Relaxed crystal structures

Al17O21N3 (P1), relaxed in r2SCAN:
{"group": "P1", "cell": {"a": 5.656, "b": 7.923, "c": 9.643, "alpha": 66.24, "beta": 73, "gamma": 89.6}, "sites": [["Al", "1a", 0, 0, 0], ["Al", "1a", 0.0035, 0.9971, 0.5058], ["Al", "1a", 0.0824, 0.7012, 0.8335], ["Al", "1a", 0.1705, 0.1707, 0.6706], ["Al", "1a", 0.1809, 0.6571, 0.1637], ["Al", "1a", 0.2632, 0.6252, 0.5082], ["Al", "1a", 0.3358, 0.3366, 0.8489], ["Al", "1a", 0.3517, 0.3309, 0.3306], ["Al", "1a", 0.419, 0.0327, 0.1677], ["Al", "1a", 0.5026, 0.9963, 0.5072], ["Al", "1a", 0.5951, 0.9652, 0.8413], ["Al", "1a", 0.6521, 0.6619, 0.6833], ["Al", "1a", 0.6692, 0.6589, 0.1627], ["Al", "1a", 0.744, 0.3687, 0.505], ["Al", "1a", 0.8243, 0.3295, 0.8465], ["Al", "1a", 0.8287, 0.8228, 0.3447], ["Al", "1a", 0.9233, 0.294, 0.1779], ["O", "1a", 0.0096, 0.2475, 0.0021], ["O", "1a", 0.0145, 0.2391, 0.5029], ["O", "1a", 0.1456, 0.904, 0.1723], ["O", "1a", 0.1682, 0.4164, 0.1891], ["O", "1a", 0.1678, 0.4046, 0.6833], ["O", "1a", 0.1694, 0.9242, 0.6612], ["O", "1a", 0.3206, 0.089, 0.843], ["O", "1a", 0.3272, 0.0814, 0.3427], ["O", "1a", 0.338, 0.5754, 0.8327], ["O", "1a", 0.3429, 0.5828, 0.3256], ["O", "1a", 0.4944, 0.7577, 0.0202], ["O", "1a", 0.504, 0.2407, 0.9958], ["O", "1a", 0.6619, 0.4175, 0.6837], ["O", "1a", 0.6679, 0.4205, 0.1813], ["O", "1a", 0.6804, 0.9111, 0.6662], ["O", "1a", 0.6897, 0.9046, 0.1726], ["O", "1a", 0.8415, 0.0676, 0.3468], ["O", "1a", 0.8399, 0.5764, 0.8219], ["O", "1a", 0.8477, 0.5951, 0.326], ["O", "1a", 0.9982, 0.7589, 0.5003], ["O", "1a", 1.0001, 0.7455, 0.0138], ["N", "1a", 0.4823, 0.2355, 0.5063], ["N", "1a", 0.5239, 0.7585, 0.506], ["N", "1a", 0.8615, 0.0944, 0.8359]]}

Sc2AlN (C2/c), relaxed in r2SCAN:
{"group": "C2/c", "cell": {"a": 9.639, "b": 5.562, "c": 14.801, "beta": 102.63}, "sites": [["Sc", "8f", 0.0511, 0.0827, 0.9067], ["Sc", "8f", 0.1105, 0.4149, 0.0813], ["Sc", "8f", 0.2236, 0.4176, 0.4187], ["Al", "4e", 0, 0.49, 0.25], ["Al", "8f", 0.2131, 0.1296, 0.2499], ["N", "4c", 0.25, 0.25, 0], ["N", "8f", 0.0814, 0.2441, 0.5001]]}

Zr3Al2N (P4132), relaxed in r2SCAN:
{"group": "P4_132", "cell": {"a": 7.384}, "sites": [["Zr", "12d", 0.125, 0.2076, 0.4576], ["Al", "8c", 0.0732, 0.0732, 0.0732], ["N", "4a", 0.375, 0.375, 0.375]]}

Sr3Al3N5 (P-1), relaxed in r2SCAN:
{"group": "P-1", "cell": {"a": 5.729, "b": 7.249, "c": 8.57, "alpha": 108.91, "beta": 102.72, "gamma": 96.12}, "sites": [["Sr", "2i", 0.1638, 0.1556, 0.2083], ["Sr", "2i", 0.1693, 0.3582, 0.8787], ["Sr", "2i", 0.3115, 0.9229, 0.6085], ["Al", "2i", 0.2006, 0.4615, 0.5758], ["Al", "2i", 0.3891, 0.6144, 0.2912], ["Al", "2i", 0.4104, 0.8178, 0.9735], ["N", "2i", 0.1236, 0.5516, 0.387], ["N", "2i", 0.2706, 0.0194, 0.9111], ["N", "2i", 0.2815, 0.7197, 0.1213], ["N", "2i", 0.3249, 0.225, 0.5317], ["N", "2i", 0.4487, 0.6081, 0.7818]]}

Al3O3N (R-3m), relaxed in r2SCAN:
{"group": "R-3m", "cell": {"a": 5.617, "c": 13.954}, "sites": [["Al", "3a", 0, 0, 0], ["Al", "6c", 0, 0, 0.3675], ["Al", "9d", 0.5, 0, 0.5], ["O", "18h", 0.1579, 0.8421, 0.0826], ["N", "6c", 0, 0, 0.2376]]}

Ba3Al3N5 (P-1), relaxed in r2SCAN:
{"group": "P-1", "cell": {"a": 5.876, "b": 7.566, "c": 8.786, "alpha": 108.76, "beta": 100.74, "gamma": 96.78}, "sites": [["Ba", "2i", 0.1625, 0.1581, 0.217], ["Ba", "2i", 0.1647, 0.3558, 0.882], ["Ba", "2i", 0.3096, 0.9285, 0.6107], ["Al", "2i", 0.1966, 0.47, 0.5806], ["Al", "2i", 0.4017, 0.6077, 0.2933], ["Al", "2i", 0.4157, 0.8195, 0.9772], ["N", "2i", 0.1317, 0.5475, 0.39], ["N", "2i", 0.2806, 0.0154, 0.9223], ["N", "2i", 0.3142, 0.7185, 0.1314], ["N", "2i", 0.3189, 0.2438, 0.5448], ["N", "2i", 0.4361, 0.6115, 0.7812]]}

Ca3Al3N5 (P-1), relaxed in r2SCAN:
{"group": "P-1", "cell": {"a": 5.626, "b": 6.91, "c": 8.286, "alpha": 108.28, "beta": 104.55, "gamma": 95.87}, "sites": [["Ca", "2i", 0.163, 0.1416, 0.2009], ["Ca", "2i", 0.1664, 0.3619, 0.8833], ["Ca", "2i", 0.3107, 0.9234, 0.6066], ["Al", "2i", 0.2057, 0.4532, 0.571], ["Al", "2i", 0.3746, 0.6231, 0.2898], ["Al", "2i", 0.4062, 0.8143, 0.9693], ["N", "2i", 0.113, 0.563, 0.3859], ["N", "2i", 0.2472, 0.7237, 0.1097], ["N", "2i", 0.2628, 0.022, 0.8978], ["N", "2i", 0.3365, 0.2094, 0.517], ["N", "2i", 0.4646, 0.6037, 0.7852]]}

LiSrAl3N4 (P-1), relaxed in r2SCAN:
{"group": "P-1", "cell": {"a": 5.838, "b": 7.473, "c": 9.917, "alpha": 83.63, "beta": 76.83, "gamma": 79.59}, "sites": [["Li", "2i", 0.0313, 0.1738, 0.3881], ["Li", "2i", 0.2897, 0.3203, 0.8552], ["Sr", "2i", 0.4762, 0.1159, 0.1283], ["Sr", "2i", 0.4957, 0.366, 0.3727], ["Al", "2i", 0.031, 0.939, 0.1244], ["Al", "2i", 0.0524, 0.4543, 0.6232], ["Al", "2i", 0.0635, 0.7035, 0.8669], ["Al", "2i", 0.3216, 0.057, 0.6003], ["Al", "2i", 0.325, 0.5597, 0.1019], ["Al", "2i", 0.3318, 0.7915, 0.3525], ["N", "2i", 0.1144, 0.4171, 0.2202], ["N", "2i", 0.1263, 0.145, 0.9957], ["N", "2i", 0.1507, 0.6324, 0.4716], ["N", "2i", 0.1589, 0.9093, 0.7387], ["N", "2i", 0.3018, 0.7908, 0.1674], ["N", "2i", 0.331, 0.2952, 0.6438], ["N", "2i", 0.3373, 0.0228, 0.4117], ["N", "2i", 0.3488, 0.5686, 0.9075]]}

In3AlN4 (Pmn21), relaxed in r2SCAN:
{"group": "Pmn2_1", "cell": {"a": 6.85, "b": 5.935, "c": 5.546}, "sites": [["Al", "2a", 0, 0.8293, 0], ["In", "2a", 0, 0.1566, 0.4974], ["In", "4b", 0.2486, 0.3298, 0.9981], ["N", "2a", 0, 0.8255, 0.3403], ["N", "2a", 0, 0.1317, 0.8886], ["N", "4b", 0.2711, 0.3208, 0.3894]]}

InAl2N3 (Cmc21), relaxed in r2SCAN:
{"group": "Cmc2_1", "cell": {"a": 9.76, "b": 5.612, "c": 5.199}, "sites": [["In", "4a", 0, 0.178, 0], ["Al", "8b", 0.1717, 0.3368, 0.4945], ["N", "4a", 0, 0.2014, 0.5799], ["N", "8b", 0.185, 0.3514, 0.13]]}

GaAl2N3 (Cm), relaxed in r2SCAN:
{"group": "Cm", "cell": {"a": 11.475, "b": 3.131, "c": 7.414, "beta": 104.81}, "sites": [["Ga", "2a", 0, 0, 0], ["Ga", "2a", 0.3325, 0, 0.6641], ["Al", "2a", 0.0556, 0, 0.6086], ["Al", "2a", 0.3866, 0, 0.2773], ["Al", "2a", 0.6655, 0, 0.3325], ["Al", "2a", 0.7208, 0, 0.945], ["N", "2a", 0.1281, 0, 0.8691], ["N", "2a", 0.1785, 0, 0.4785], ["N", "2a", 0.4621, 0, 0.5367], ["N", "2a", 0.5144, 0, 0.1574], ["N", "2a", 0.7913, 0, 0.2067], ["N", "2a", 0.8451, 0, 0.8202]]}

GaAl3N4 (Pm), relaxed in r2SCAN:
{"group": "Pm", "cell": {"a": 5.038, "b": 3.125, "c": 5.411, "beta": 90.04}, "sites": [["Ga", "1a", 0, 0, 0], ["Al", "1a", 0.4985, 0, 0.3346], ["Al", "1b", 0.4988, 0.5, 0.8313], ["Al", "1b", 0.9992, 0.5, 0.4989], ["N", "1a", 0.3888, 0, 0.9999], ["N", "1a", 0.8761, 0, 0.3403], ["N", "1b", 0.3768, 0.5, 0.4991], ["N", "1b", 0.8741, 0.5, 0.8255]]}
